Relaxed point defects in Sc3Ru2Zn (P4/mmm)

Each is one defect in a periodic cell, named by the atoms that it adds and removes. Nearby atoms may have rearranged, and its site needn't be the most stable one. Unless it was free, the lattice is the bulk crystal's, which may come from another functional.

One interstitial P atom (PRu24Sc36Zn12), relaxed in r2SCAN with the lattice free:
73
Lattice="0.1029 -9.8011 9.8352 -0.1041 -9.7974 -9.8429 6.3893 0.0025 -9.7743" pbc="T T T"
Sc 6.121 -10.025 -16.699
Zn 4.704 -8.167 -14.809
Zn 4.745 -11.434 -14.656
Sc 6.346 -13.074 -12.866
Sc 3.161 -9.773 -12.902
Sc 6.347 -3.259 -12.863
Ru 4.767 -11.398 -11.422
Ru 4.795 -8.166 -11.42
Ru 4.767 -4.934 -11.42
Ru 4.804 -14.632 -11.34
Sc 3.132 -13.025 -9.792
Sc 3.149 -9.781 -9.776
Sc 6.369 -9.786 -9.757
Sc 3.149 -6.553 -9.774
Sc 6.369 -6.547 -9.756
Ru 4.717 -17.967 -8.201
Ru 4.725 -14.636 -8.234
Ru 1.534 -11.46 -8.201
Ru 1.46 -8.169 -8.156
Ru 4.725 -1.699 -8.232
Ru 4.757 -11.402 -8.12
Ru 4.723 -8.167 -8.096
Ru 4.757 -4.932 -8.118
Sc 6.227 -16.111 -6.859
Sc 3.106 -16.328 -6.707
Sc 3.187 -13.081 -6.684
Sc 3.188 -3.253 -6.68
Sc 3.084 -9.806 -6.629
Sc 6.366 -9.768 -6.629
Sc 6.367 -6.567 -6.628
Sc 3.084 -6.53 -6.627
Zn 0.831 -8.174 -5.627
Zn 1.556 -14.672 -4.898
Zn 1.541 -11.624 -4.908
Zn 4.823 -11.463 -4.908
Zn 4.822 -4.873 -4.906
Zn 1.547 -4.711 -4.902
Zn 4.846 -14.697 -4.82
Zn 4.769 -8.166 -4.702
P 2.166 -8.163 -3.951
Sc 3.265 -16.361 -3.067
Sc 0.027 -16.328 -3.102
Sc 3.206 -13.149 -3.054
Sc 0.054 -9.795 -3.135
Sc 0.054 -6.539 -3.134
Sc 3.207 -3.186 -3.049
Sc 3.393 -10.059 -2.948
Sc 3.396 -6.274 -2.944
Ru 1.642 -17.968 -1.614
Ru 1.616 -14.719 -1.603
Ru 1.608 -11.46 -1.581
Ru 1.697 -8.167 -1.588
Ru 4.906 -8.168 -1.561
Ru 1.608 -4.876 -1.577
Ru 1.617 -1.618 -1.598
Ru 4.906 -11.501 -1.502
Sc 0.018 -16.347 -0.047
Sc 3.235 -13.11 0.046
Sc 0.007 -13.03 0.003
Sc 0.007 -3.309 0.005
Sc 3.227 -9.801 0.064
Sc 3.228 -6.536 0.067
Ru 1.638 -14.676 1.638
Ru 1.625 -11.419 1.656
Ru 1.598 -8.169 1.652
Ru 1.625 -4.919 1.659
Sc 0.039 -13.002 3.093
Sc 3.21 -9.809 3.134
Sc 0.039 -3.339 3.095
Zn 1.659 -11.462 4.943
Zn 1.744 -8.172 4.954
Sc 0.129 -9.81 6.739
Sc 0.121 -9.792 9.793
